Relaxed structures from a DFT study of TiBr4 adsorbed on Si(100)-(2×1), with one OH and one H on each dimer, and every OH on the same side of the row

They can include metastable forms and reference structures, such as a clean host or a free molecule. Learned potentials proposed many of the starting structures, and made any amorphous part.

A slab (Br4H24O4Si56Ti), relaxed in r2SCAN+rVV10 with the first 32 atoms held:
89
Lattice="10.8715 0 0 0 10.8715 0 0 0 32" pbc="T T F"
H 0.806 0.806 5.006
H 6.239 0.804 5
H 1.912 1.912 5.006
H 7.35 1.914 5
H 3.524 3.524 5.006
H 8.957 3.522 5
H 4.63 4.63 5.006
H 10.068 4.632 5
H 0.804 6.239 5
H 6.242 6.242 5.006
H 7.348 7.348 5.006
H 1.914 7.35 5
H 3.522 8.957 5
H 8.959 8.959 5.006
H 4.632 10.068 5
H 10.066 10.066 5.006
Si 0 0 5.928
Si 5.436 0 5.928
Si 2.718 2.718 5.928
Si 8.154 2.718 5.928
Si 0 5.436 5.928
Si 5.436 5.436 5.928
Si 2.718 8.154 5.928
Si 8.154 8.154 5.928
Si 4.077 1.359 7.287
Si 9.513 1.359 7.287
Si 1.359 4.077 7.287
Si 6.795 4.077 7.287
Si 4.077 6.795 7.287
Si 9.513 6.795 7.287
Si 1.359 9.513 7.287
Si 6.795 9.513 7.287
Si 8.133 0.027 8.642
Si 5.46 2.709 8.646
Si 10.847 2.737 8.643
Si 8.167 5.406 8.642
Si 2.7 5.463 8.646
Si 0.035 8.138 8.643
Si 5.409 8.173 8.644
Si 2.732 10.84 8.645
Si 1.344 1.344 9.922
Si 4.088 4.098 9.932
Si 6.771 6.773 9.921
Si 9.529 9.528 9.914
Si 6.798 1.368 10.075
Si 9.507 4.072 10.075
Si 1.381 6.812 10.085
Si 4.063 9.496 10.083
Si 2.743 2.689 11.197
Si 8.187 8.115 11.175
Si 10.863 0.004 11.284
Si 5.416 5.457 11.31
Si 0.014 5.438 11.438
Si 5.426 10.868 11.442
Si 8.153 2.718 11.491
Si 2.732 8.149 11.538
Si 1.44 3.987 12.631
Si 6.881 9.412 12.601
Si 4.014 1.419 12.708
Si 9.466 6.86 12.688
Si 9.562 1.302 12.786
Si 6.73 4.145 12.75
Si 1.297 9.597 12.769
Si 4.129 6.724 12.875
Si 2.208 0.554 13.944
Si 0.508 2.27 13.939
Si 4.944 3.188 13.945
Si 7.714 5.924 13.939
Si 6.038 7.665 13.933
Si 10.356 8.65 13.933
Si 8.607 10.312 13.901
Si 3.171 4.831 13.974
H 5.292 2.771 15.335
H 8.162 5.588 15.318
H 10.643 8.266 15.347
H 2.586 0.276 15.357
O 7.852 10.48 15.392
O 0.106 2.787 15.459
O 2.456 4.938 15.474
O 5.873 8.347 15.509
H 6.463 9.122 15.637
H 0.698 3.467 15.809
Br 2.805 8.291 16.006
H 8.339 10.833 16.142
H 3.026 5.22 16.201
Br 5.504 5.642 16.901
Ti 4.737 7.881 17.294
Br 5.984 9.702 18.194
Br 3.628 7.362 19.315

A slab (Br4H24O4Si56Ti), relaxed in r2SCAN+rVV10 with the first 32 atoms held:
89
Lattice="10.8715 0 0 0 10.8715 0 0 0 32" pbc="T T F"
H 0.806 0.806 5.006
H 6.239 0.804 5
H 1.912 1.912 5.006
H 7.35 1.914 5
H 3.524 3.524 5.006
H 8.957 3.522 5
H 4.63 4.63 5.006
H 10.068 4.632 5
H 0.804 6.239 5
H 6.242 6.242 5.006
H 7.348 7.348 5.006
H 1.914 7.35 5
H 3.522 8.957 5
H 8.959 8.959 5.006
H 4.632 10.068 5
H 10.066 10.066 5.006
Si 0 0 5.928
Si 5.436 0 5.928
Si 2.718 2.718 5.928
Si 8.154 2.718 5.928
Si 0 5.436 5.928
Si 5.436 5.436 5.928
Si 2.718 8.154 5.928
Si 8.154 8.154 5.928
Si 4.077 1.359 7.287
Si 9.513 1.359 7.287
Si 1.359 4.077 7.287
Si 6.795 4.077 7.287
Si 4.077 6.795 7.287
Si 9.513 6.795 7.287
Si 1.359 9.513 7.287
Si 6.795 9.513 7.287
Si 8.136 0.024 8.646
Si 5.46 2.701 8.643
Si 10.849 2.735 8.644
Si 8.175 5.407 8.644
Si 2.694 5.466 8.643
Si 0.025 8.137 8.643
Si 5.411 8.175 8.642
Si 2.735 10.845 8.645
Si 1.345 1.344 9.926
Si 4.079 4.089 9.916
Si 6.787 6.788 9.916
Si 9.524 9.52 9.927
Si 6.802 1.368 10.078
Si 9.511 4.067 10.081
Si 1.36 6.804 10.082
Si 4.073 9.506 10.08
Si 2.728 2.706 11.206
Si 8.172 8.131 11.213
Si 5.437 5.435 11.259
Si 0.003 10.862 11.284
Si 5.441 0 11.455
Si 8.162 2.709 11.499
Si 0 5.435 11.462
Si 2.715 8.158 11.498
Si 4.01 1.427 12.694
Si 1.423 3.984 12.675
Si 6.734 4.151 12.739
Si 9.446 6.856 12.714
Si 6.88 9.433 12.669
Si 9.572 1.273 12.78
Si 4.14 6.729 12.757
Si 1.304 9.582 12.777
Si 2.231 0.54 13.942
Si 4.946 3.195 13.931
Si 3.223 4.873 13.894
Si 5.956 7.671 13.923
Si 0.499 2.236 13.962
Si 7.659 5.947 13.954
Si 10.379 8.621 13.952
Si 8.639 10.306 13.967
H 2.694 0.263 15.328
H 5.27 2.835 15.341
H 10.709 8.178 15.335
H 8.027 5.596 15.357
O 0.001 2.702 15.469
O 5.48 8.204 15.453
O 8.004 10.552 15.487
H 3.895 8.419 15.882
H 6.065 8.862 15.853
H 0.598 3.284 15.954
Br 2.548 5.264 16.023
O 2.961 8.615 16.175
H 8.622 10.836 16.172
Br 0.354 10.538 17.327
Ti 2.356 9.303 17.654
Br 4.057 10.688 18.472
Br 1.966 7.559 19.167
